Relaxed structures: R-3m KPrO2(0001) on P63mc ZnO(10-10)

6 cells of KPrO2(0001) on 4 of ZnO(10-10), with [1-100] along [1-210]; the film is strained by +2.3% and −4.9% in the plane and +1.2% along its normal. The learned potential PET-MAD placed the film on the substrate, for up to three pairs of terminations. DFT then relaxed up to 6 Å on each side of the interface, with the rest of the substrate held and the rest of the film rigid, and the same atoms of each slab alone.

The interface (18 K, 100 O, 18 Pr and 64 Zn atoms), relaxed in r2SCAN+rVV10:
200
Lattice="6.4641 0 0 0 10.4037 0 0 0 56" pbc="T T F"
O 1.613 3.217 7.441
O 4.845 3.217 7.441
O 1.613 8.418 7.441
O 4.845 8.418 7.441
Zn 1.609 5.027 7.765
Zn 4.841 5.027 7.765
Zn 1.609 10.229 7.765
Zn 4.841 10.229 7.765
Zn 3.229 2.608 8.243
Zn 6.461 2.608 8.243
Zn 3.229 7.809 8.243
Zn 6.461 7.809 8.243
O 3.225 0.644 8.37
O 6.457 0.644 8.37
O 3.225 5.846 8.37
O 6.457 5.846 8.37
O 3.231 3.235 10.199
O 6.463 3.235 10.199
O 3.231 8.436 10.199
O 6.463 8.436 10.199
Zn 3.231 5.194 10.272
Zn 6.463 5.194 10.272
Zn 3.231 10.396 10.272
Zn 6.463 10.396 10.272
O 1.615 0.644 11.149
O 4.847 0.644 11.149
Zn 1.615 2.624 11.117
Zn 4.847 2.624 11.117
O 1.615 5.846 11.149
O 4.847 5.846 11.149
Zn 1.615 7.826 11.117
Zn 4.847 7.826 11.117
Zn 1.616 0.002 13.003
Zn 4.848 0.002 13.003
O 1.616 3.228 13.003
O 4.848 3.228 13.003
Zn 1.616 5.204 13.003
Zn 4.848 5.204 13.003
O 1.616 8.43 13.003
O 4.848 8.43 13.003
O 0 0.627 13.936
O 3.232 0.627 13.936
Zn 0 2.603 13.936
Zn 3.232 2.603 13.936
O 0 5.829 13.936
O 3.232 5.829 13.936
Zn 0 7.805 13.936
Zn 3.232 7.805 13.936
Zn 0 0.002 15.802
Zn 3.232 0.002 15.802
O 0 3.228 15.802
O 3.232 3.228 15.802
Zn 0 5.204 15.802
Zn 3.232 5.204 15.802
O 0 8.43 15.802
O 3.232 8.43 15.802
O 1.616 0.627 16.735
O 4.848 0.627 16.735
Zn 1.616 2.603 16.735
Zn 4.848 2.603 16.735
O 1.616 5.829 16.735
O 4.848 5.829 16.735
Zn 1.616 7.805 16.735
Zn 4.848 7.805 16.735
Zn 1.616 0.002 18.601
Zn 4.848 0.002 18.601
O 1.616 3.228 18.601
O 4.848 3.228 18.601
Zn 1.616 5.204 18.601
Zn 4.848 5.204 18.601
O 1.616 8.43 18.601
O 4.848 8.43 18.601
O 0 0.627 19.534
O 3.232 0.627 19.534
Zn 0 2.603 19.534
Zn 3.232 2.603 19.534
O 0 5.829 19.534
O 3.232 5.829 19.534
Zn 0 7.805 19.534
Zn 3.232 7.805 19.534
Zn 0 0.002 21.4
Zn 3.232 0.002 21.4
O 0 3.228 21.4
O 3.232 3.228 21.4
Zn 0 5.204 21.4
Zn 3.232 5.204 21.4
O 0 8.43 21.4
O 3.232 8.43 21.4
O 1.616 0.627 22.333
O 4.848 0.627 22.333
Zn 1.616 2.603 22.333
Zn 4.848 2.603 22.333
O 1.616 5.829 22.333
O 4.848 5.829 22.333
Zn 1.616 7.805 22.333
Zn 4.848 7.805 22.333
Zn 1.636 0.013 24.204
Zn 4.831 0.012 24.204
O 1.615 3.229 24.206
O 4.851 3.23 24.204
Zn 1.639 5.21 24.198
Zn 4.828 5.21 24.197
O 1.616 8.436 24.202
O 4.849 8.436 24.203
Zn 3.234 2.557 25.047
Zn 3.233 7.768 25.046
O 0.001 0.602 25.134
Zn 0 2.562 25.059
O 0.001 5.818 25.108
Zn 0.001 7.782 25.057
O 3.235 0.599 25.199
O 3.234 5.808 25.188
O 3.24 3.187 26.968
O 6.459 3.166 27.008
Zn 6.463 5.136 26.965
O 0.004 8.366 27.016
O 3.23 8.391 26.975
Zn 0.008 10.34 27.016
Zn 3.242 5.142 27.135
Zn 3.232 10.352 27.157
Zn 1.643 7.513 27.537
Zn 4.822 7.532 27.545
Zn 4.824 2.335 27.564
Zn 1.641 2.358 27.56
O 1.578 5.709 27.925
O 4.895 5.726 27.932
O 1.583 0.547 27.955
O 4.89 0.527 27.957
K 0.019 4.933 30.204
K 0.025 1.278 30.277
K 0.027 8.409 30.315
O 1.154 3.124 31.876
O 1.143 6.633 31.915
O 4.594 4.878 32.037
O 4.6 8.35 32.047
O 1.137 10.055 31.961
O 4.595 1.383 32.054
Pr 2.416 1.403 33.028
Pr 2.416 4.871 32.998
Pr 2.419 8.336 33.053
Pr 5.619 3.138 33.252
Pr 5.615 6.601 33.286
Pr 5.61 10.073 33.337
O 3.432 3.141 34.355
O 0.32 4.864 34.449
O 3.43 6.595 34.374
O 3.421 10.075 34.398
O 0.311 1.417 34.472
O 0.306 8.329 34.492
K 4.572 1.402 36.305
K 1.34 3.136 36.305
K 4.572 4.87 36.305
K 1.34 6.604 36.305
K 4.572 8.338 36.305
K 1.34 10.072 36.305
O 2.389 1.403 38.204
O 5.621 3.137 38.204
O 2.389 4.871 38.204
O 5.621 6.605 38.204
O 2.389 8.339 38.204
O 5.621 10.073 38.204
Pr 0.263 1.401 39.444
Pr 3.495 3.135 39.444
Pr 0.263 4.869 39.444
Pr 3.495 6.603 39.444
Pr 0.263 8.337 39.444
Pr 3.495 10.071 39.444
O 4.599 1.401 40.685
O 1.367 3.135 40.685
O 4.599 4.869 40.685
O 1.367 6.603 40.685
O 4.599 8.337 40.685
O 1.367 10.071 40.685
K 2.417 1.402 42.584
K 5.649 3.136 42.584
K 2.417 4.87 42.584
K 5.649 6.604 42.584
K 2.417 8.338 42.584
K 5.649 10.072 42.584
O 0.207 1.401 44.415
O 0.207 4.869 44.415
O 0.207 8.337 44.415
O 3.562 3.134 44.493
O 3.562 6.602 44.493
O 3.562 10.07 44.493
Pr 1.378 3.133 45.582
Pr 1.378 6.601 45.582
Pr 1.378 10.069 45.582
Pr 4.579 1.401 45.867
Pr 4.579 4.868 45.867
Pr 4.579 8.336 45.867
O 2.405 1.399 46.843
O 2.405 4.867 46.843
O 2.405 8.335 46.843
O 5.841 3.135 47.01
O 5.841 6.603 47.01
O 5.841 10.07 47.01
K 0.537 1.401 48.605
K 0.537 4.869 48.605
K 0.537 8.337 48.605

The strained slab of R-3m KPrO2(0001) alone (18 K, 36 O and 18 Pr atoms), relaxed in r2SCAN+rVV10:
72
Lattice="6.4641 0 0 0 10.4037 0 0 0 32" pbc="T T F"
K 0.024 1.394 6.895
K 0.024 4.862 6.895
K 0.024 8.33 6.895
O 1.161 3.128 8.424
O 1.161 6.596 8.424
O 1.161 10.064 8.424
O 4.617 1.394 8.582
O 4.617 4.862 8.582
O 4.617 8.33 8.582
Pr 2.437 1.394 9.586
Pr 2.437 4.862 9.586
Pr 2.437 8.33 9.586
Pr 5.629 3.128 9.862
Pr 5.629 6.596 9.862
Pr 5.629 10.064 9.862
O 3.449 3.128 10.924
O 3.449 6.596 10.924
O 3.449 10.064 10.924
O 0.35 1.394 11.008
O 0.35 4.862 11.008
O 0.35 8.33 11.008
K 4.593 1.393 12.862
K 1.361 3.127 12.862
K 4.593 4.861 12.862
K 1.361 6.595 12.862
K 4.593 8.329 12.862
K 1.361 10.063 12.862
O 2.411 1.395 14.76
O 5.643 3.129 14.76
O 2.411 4.862 14.76
O 5.643 6.596 14.76
O 2.411 8.33 14.76
O 5.643 10.064 14.76
Pr 0.284 1.393 16.001
Pr 3.516 3.127 16.001
Pr 0.284 4.861 16.001
Pr 3.516 6.595 16.001
Pr 0.284 8.329 16.001
Pr 3.516 10.063 16.001
O 4.621 1.393 17.242
O 1.389 3.127 17.242
O 4.621 4.861 17.242
O 1.389 6.595 17.242
O 4.621 8.329 17.242
O 1.389 10.063 17.242
K 2.439 1.393 19.141
K 5.671 3.127 19.141
K 2.439 4.861 19.141
K 5.671 6.595 19.141
K 2.439 8.329 19.141
K 5.671 10.063 19.141
O 0.229 1.393 20.972
O 3.583 3.126 21.05
O 0.229 4.861 20.972
O 3.583 6.594 21.05
O 0.229 8.329 20.972
O 3.583 10.062 21.05
Pr 1.4 3.125 22.139
Pr 1.4 6.593 22.139
Pr 1.4 10.061 22.139
Pr 4.6 1.392 22.424
Pr 4.6 4.86 22.424
Pr 4.6 8.328 22.424
O 2.427 1.391 23.399
O 2.427 4.859 23.399
O 2.427 8.327 23.399
O 5.862 3.126 23.567
O 5.862 6.594 23.567
O 5.862 10.062 23.567
K 0.558 1.393 25.161
K 0.558 4.861 25.161
K 0.558 8.329 25.161
